Relaxed structures: Cc BiScO3(010) on Fm-3m SrF2(110)

1 cell of BiScO3(010) on 4 of SrF2(110), with [001] along [1-1-1]; the film is strained by +1.6% and −1.3% in the plane and +0.3% along its normal. The learned potential PET-MAD placed the film on the substrate, for up to three pairs of terminations. DFT then relaxed up to 6 Å on each side of the interface, with the rest of the substrate held and the rest of the film rigid, and the same atoms of each slab alone.

The interface (28 Bi, 72 F, 84 O, 28 Sc and 36 Sr atoms), relaxed in r2SCAN+rVV10:
248
Lattice="8.1655 5.7739 0 -8.1655 5.7739 0 0 0 51.2" pbc="T T F"
F -6.123 4.419 6.688
F -2.04 4.419 6.688
F 2.042 4.419 6.688
F 6.125 4.419 6.688
F -6.123 7.128 6.695
F -2.04 7.128 6.695
F 2.042 7.128 6.695
F 6.125 7.128 6.695
Sr 0 0 6.823
Sr -4.083 5.774 6.823
Sr 0 5.774 6.823
Sr 4.083 5.774 6.823
Sr -2.042 2.887 8.647
Sr 2.04 2.887 8.647
Sr -2.042 8.661 8.647
Sr 2.04 8.661 8.647
F 0.001 1.447 8.735
F -4.082 4.326 8.733
F 0.001 4.326 8.733
F 4.083 4.326 8.733
F -4.082 7.221 8.735
F 0.001 7.221 8.735
F 4.084 7.221 8.735
F 0.001 10.1 8.733
F -2.041 1.446 10.738
F 2.042 1.446 10.738
F -2.041 4.326 10.736
F 2.042 4.326 10.736
F -2.041 7.22 10.738
F 2.042 7.22 10.738
F -2.041 10.1 10.736
F 2.042 10.1 10.736
Sr -0.001 0 10.772
Sr -4.083 5.774 10.772
Sr -0.001 5.774 10.772
Sr 4.082 5.774 10.772
F 0 1.444 12.793
Sr -2.041 2.887 12.793
Sr 2.041 2.887 12.793
F -4.083 4.33 12.793
F 0 4.33 12.793
F 4.083 4.33 12.793
F -4.083 7.217 12.793
F 0 7.217 12.793
F 4.083 7.217 12.793
Sr -2.041 8.661 12.793
Sr 2.041 8.661 12.793
F 0 10.104 12.793
Sr 0 0 14.834
F -2.041 1.444 14.834
F 2.041 1.444 14.834
F -6.124 4.33 14.834
F -2.041 4.33 14.834
F 2.041 4.33 14.834
F 6.124 4.33 14.834
Sr -4.083 5.774 14.834
Sr 0 5.774 14.834
Sr 4.083 5.774 14.834
F -2.041 7.217 14.834
F 2.041 7.217 14.834
F 0 1.444 16.876
Sr -2.041 2.887 16.876
Sr 2.041 2.887 16.876
F -4.083 4.33 16.876
F 0 4.33 16.876
F 4.083 4.33 16.876
F -4.083 7.217 16.876
F 0 7.217 16.876
F 4.083 7.217 16.876
Sr -2.041 8.661 16.876
Sr 2.041 8.661 16.876
F 0 10.104 16.876
F 2.018 1.427 18.845
F -6.109 4.324 18.87
F -1.989 4.336 18.94
F 1.985 4.308 18.928
F 6.081 4.319 18.922
Sr -4.072 5.787 18.945
Sr 4.053 5.783 18.9
F -1.995 7.238 18.913
F 6.029 7.259 18.936
Sr -0.014 11.507 18.885
Sr 0.015 5.809 18.989
F 2.051 7.281 18.987
F -0.176 1.414 20.743
F 3.97 4.34 20.821
F -4.158 7.32 20.832
Sr 1.948 2.692 20.944
Sr 2.031 8.875 20.939
F -0.134 9.995 20.903
Sr -1.977 2.97 20.963
F -4.015 4.219 20.974
Sr -2.128 8.584 20.994
F 0.143 4.375 21.066
F 0.236 7.294 21.181
F 4.065 7.274 21.156
F -6.2 5.757 21.456
F -2.098 6.081 21.714
Sr -4.234 5.787 22.824
Sr -0.017 11.53 22.834
Sr 3.978 5.576 22.868
F -0.454 2.407 22.962
F 6.113 4.378 22.952
Sr -0.201 5.78 23.024
F 3.43 3.182 23.057
F 1.932 6.741 23.922
F 1.938 10.045 23.855
F 5.69 6.844 24.04
O -1.957 4.374 24.239
O -6.04 6.939 24.283
O 1.047 4.154 24.47
O -2.983 7.219 24.51
Bi 3.484 2.571 25.144
Bi -0.588 3.005 25.076
O 3.831 5.101 25.283
O -0.345 11.158 25.362
Sc 1.874 5.52 25.714
Sc -6.49 5.563 25.655
Sc 5.766 5.624 25.741
Sc -2.412 5.718 25.728
O -0.296 6.233 25.988
Bi -0.397 8.741 25.975
O -4.383 5.084 26.091
Bi 3.627 8.486 26.092
O 1.52 9.531 26.71
O 5.431 7.178 26.918
O -2.161 9.696 26.872
O -1.672 4.133 27.122
O 2.33 7.023 27.054
O 1.366 4.317 27.339
O -6.131 6.841 27.293
O -2.768 6.77 27.484
Bi -0.316 5.531 28.075
O -0.308 8.146 28.122
O -4.369 3.242 28.191
Bi -4.494 5.693 28.262
Sc -2.329 2.684 28.517
Sc 1.697 2.703 28.57
Sc 1.701 8.444 28.556
Sc -2.391 8.476 28.56
O 3.74 3.184 28.935
Bi 3.718 5.701 28.905
O -0.318 2.149 28.958
Bi -0.344 11.275 28.954
O 1.375 10.114 29.738
O 2.078 6.891 29.832
O 5.308 6.906 29.795
O -1.856 10.011 29.856
O -2.022 3.983 30.195
O 1.202 4.012 30.198
O -5.924 7.117 30.157
O -2.738 7.192 30.222
O -0.337 0.328 31.064
Bi -0.374 2.8 31.095
O 3.746 5.071 31.062
Bi -4.41 8.372 31.083
Sc -6.46 5.58 31.443
Sc 5.779 5.583 31.428
Sc -2.383 5.582 31.471
Sc 1.705 5.58 31.457
O -4.418 5.07 31.837
O -0.335 6.1 31.837
Bi 3.752 8.373 31.818
Bi -0.38 8.575 31.803
O 5.426 7.196 32.676
O -2.025 9.76 32.706
O 1.201 9.78 32.696
O 2.247 7.111 32.751
O -1.841 4.23 33.06
O 1.344 4.305 33.125
O -6.104 6.87 33.098
O -2.881 6.899 33.101
O -4.42 3.215 33.967
Bi -0.327 5.485 33.986
Bi -4.457 5.687 33.998
O -0.336 7.957 33.965
Sc -2.377 2.693 34.346
Sc 1.696 8.47 34.332
Sc 1.7 2.695 34.374
Sc -2.378 8.467 34.36
O -0.335 2.183 34.74
O 3.748 3.213 34.739
Bi 3.702 5.688 34.706
Bi -0.331 11.26 34.721
O 2.057 6.873 35.609
O 5.284 6.893 35.599
O 1.344 10.083 35.579
O -1.836 9.997 35.654
O -2.022 3.983 36.002
O 1.202 4.012 36.004
O -5.924 7.117 35.963
O -2.738 7.192 36.029
O -0.337 0.328 36.87
Bi -0.374 2.8 36.902
O 3.746 5.071 36.868
Bi -4.41 8.372 36.889
Sc -6.46 5.58 37.249
Sc 5.779 5.583 37.235
Sc -2.383 5.582 37.277
Sc 1.705 5.58 37.263
O -4.418 5.07 37.644
O -0.335 6.1 37.643
Bi 3.752 8.373 37.624
Bi -0.38 8.575 37.609
O 5.426 7.196 38.483
O -2.025 9.76 38.512
O 1.201 9.78 38.502
O 2.247 7.111 38.558
O -1.841 4.23 38.866
O 1.344 4.305 38.932
O -6.104 6.87 38.905
O -2.881 6.899 38.907
Bi -0.331 5.473 39.746
O -0.313 7.905 39.724
O -4.403 3.153 39.759
Bi -4.491 5.68 39.839
Sc -2.373 2.679 40.13
Sc 1.7 8.497 40.109
Sc 1.723 2.673 40.225
Sc -2.303 8.424 40.187
O 3.845 3.337 40.543
Bi 3.747 5.7 40.495
O -0.286 2.506 40.621
Bi 7.815 5.59 40.642
O 5.628 6.614 41.165
O 1.548 10.197 41.236
O 2.014 6.943 41.467
O -1.454 9.77 41.625
O -5.746 7.089 41.673
O -2.336 3.89 41.797
O -2.712 7.23 41.836
O 1.573 3.771 42.213
O 3.835 5.187 42.6
O -0.206 0.459 42.696
Bi 3.673 2.831 42.669
Bi -0.516 3.008 42.786
Sc -6.284 5.445 42.939
Sc -2.533 5.554 42.867
Sc 1.516 5.709 43.018
Sc 5.817 5.782 43.188
O -0.496 5.304 43.308
Bi 3.428 8.279 43.537
Bi -0.612 8.762 43.516
O -4.36 5.309 43.559
O 5.326 7.507 44.018
O 1.129 9.747 44.028
O -2.015 9.972 44.342
O 2.227 6.847 44.41

The strained slab of Cc BiScO3(010) alone (28 Bi, 84 O and 28 Sc atoms), relaxed in r2SCAN+rVV10:
140
Lattice="8.1655 5.7739 0 -8.1655 5.7739 0 0 0 33.6" pbc="T T F"
O -2.042 4.213 6.814
O -5.966 6.902 6.751
O 1.097 4.006 7.12
O -2.901 7.532 7.171
O 3.781 5.286 7.62
Bi 3.384 2.537 7.671
Bi -0.634 3.02 7.653
O -0.51 11.114 7.862
Sc -2.392 5.797 7.968
Sc -6.656 5.728 8.123
Sc 1.841 5.474 8.212
Sc 5.622 5.563 8.277
Bi -0.533 8.784 8.377
O -4.362 5.188 8.544
O -0.245 6.257 8.459
Bi 3.647 8.6 8.473
O 1.54 9.564 8.943
O 5.43 7.262 9.275
O -2.34 9.698 9.384
O -1.48 4.027 9.532
O 2.384 7.104 9.459
O -6.158 6.96 9.673
O 1.493 4.445 9.919
O -2.581 6.628 9.987
Bi -0.378 5.613 10.51
O -0.313 8.292 10.529
O -4.34 3.342 10.589
Bi -4.454 5.698 10.654
Sc 1.703 8.476 10.912
Sc -2.324 2.664 10.952
Sc 1.669 2.733 11.042
Sc -2.408 8.457 11.034
Bi 3.632 5.688 11.326
O -0.336 2.13 11.416
O 3.729 3.166 11.389
Bi -0.385 11.247 11.415
O 1.375 10.131 12.147
O 2.039 6.929 12.247
O 5.296 6.874 12.188
O -1.857 9.966 12.345
O -2.061 3.984 12.642
O 1.163 4.013 12.644
O -5.963 7.118 12.603
O -2.777 7.193 12.668
O -0.376 0.329 13.511
Bi -0.413 2.8 13.542
O 3.707 5.071 13.508
Bi -4.449 8.373 13.53
Sc -6.499 5.581 13.889
Sc -2.422 5.583 13.917
Sc 1.666 5.581 13.903
Sc 5.74 5.584 13.875
Bi -0.42 8.576 14.249
O -4.457 5.071 14.284
O -0.374 6.101 14.283
Bi 3.713 8.374 14.264
O 5.387 7.197 15.123
O 1.162 9.781 15.142
O 2.208 7.111 15.197
O -2.064 9.761 15.152
O -1.88 4.231 15.506
O -6.143 6.871 15.545
O -2.92 6.9 15.547
O 1.305 4.306 15.572
O -4.459 3.216 16.414
Bi -0.366 5.486 16.433
Bi -4.496 5.687 16.445
O -0.375 7.958 16.412
Sc -2.417 2.694 16.792
Sc 1.661 2.696 16.82
Sc -2.417 8.468 16.806
Sc 1.658 8.471 16.778
O -0.374 2.184 17.187
O 3.709 3.214 17.186
Bi 3.663 5.689 17.152
Bi -0.37 11.261 17.167
O 5.245 6.894 18.045
O 1.305 10.084 18.026
O 2.018 6.874 18.055
O -1.875 9.998 18.101
O -2.061 3.984 18.448
O -5.963 7.118 18.409
O 1.163 4.013 18.45
O -2.777 7.193 18.475
O -0.376 0.329 19.317
Bi -0.413 2.8 19.348
O 3.707 5.071 19.315
Bi -4.449 8.373 19.336
Sc -6.499 5.581 19.695
Sc -2.422 5.583 19.723
Sc 1.666 5.581 19.709
Sc 5.74 5.584 19.681
O -4.457 5.071 20.09
O -0.374 6.101 20.089
Bi 3.713 8.374 20.07
Bi -0.42 8.576 20.055
O 5.387 7.197 20.929
O 1.162 9.781 20.948
O 2.208 7.111 21.004
O -2.064 9.761 20.958
O -1.88 4.231 21.312
O 1.305 4.306 21.378
O -6.143 6.871 21.351
O -2.92 6.9 21.353
O -4.442 3.154 22.206
Bi -0.37 5.474 22.192
O -0.352 7.906 22.17
Bi -4.53 5.681 22.286
Sc -2.413 2.68 22.576
Sc -2.342 8.425 22.633
Sc 1.661 8.498 22.555
Sc 1.684 2.674 22.671
Bi 3.708 5.701 22.941
O 3.806 3.338 22.99
O -0.325 2.507 23.067
Bi 7.776 5.591 23.088
O 5.59 6.615 23.611
O 1.509 10.198 23.682
O 1.975 6.944 23.914
O -5.785 7.09 24.12
O -1.493 9.771 24.071
O -2.375 3.891 24.244
O -2.751 7.231 24.282
O 1.534 3.772 24.659
O 3.796 5.188 25.046
O -0.245 0.46 25.143
Bi 3.634 2.832 25.115
Bi -0.555 3.009 25.232
Sc -2.571 5.555 25.313
Sc -6.323 5.445 25.385
Sc 1.477 5.709 25.465
Sc 5.778 5.783 25.635
O -0.535 5.305 25.754
O -4.399 5.31 26.005
Bi 3.389 8.28 25.984
Bi -0.651 8.763 25.962
O 5.287 7.508 26.464
O 1.09 9.748 26.474
O -2.054 9.973 26.788
O 2.188 6.848 26.856
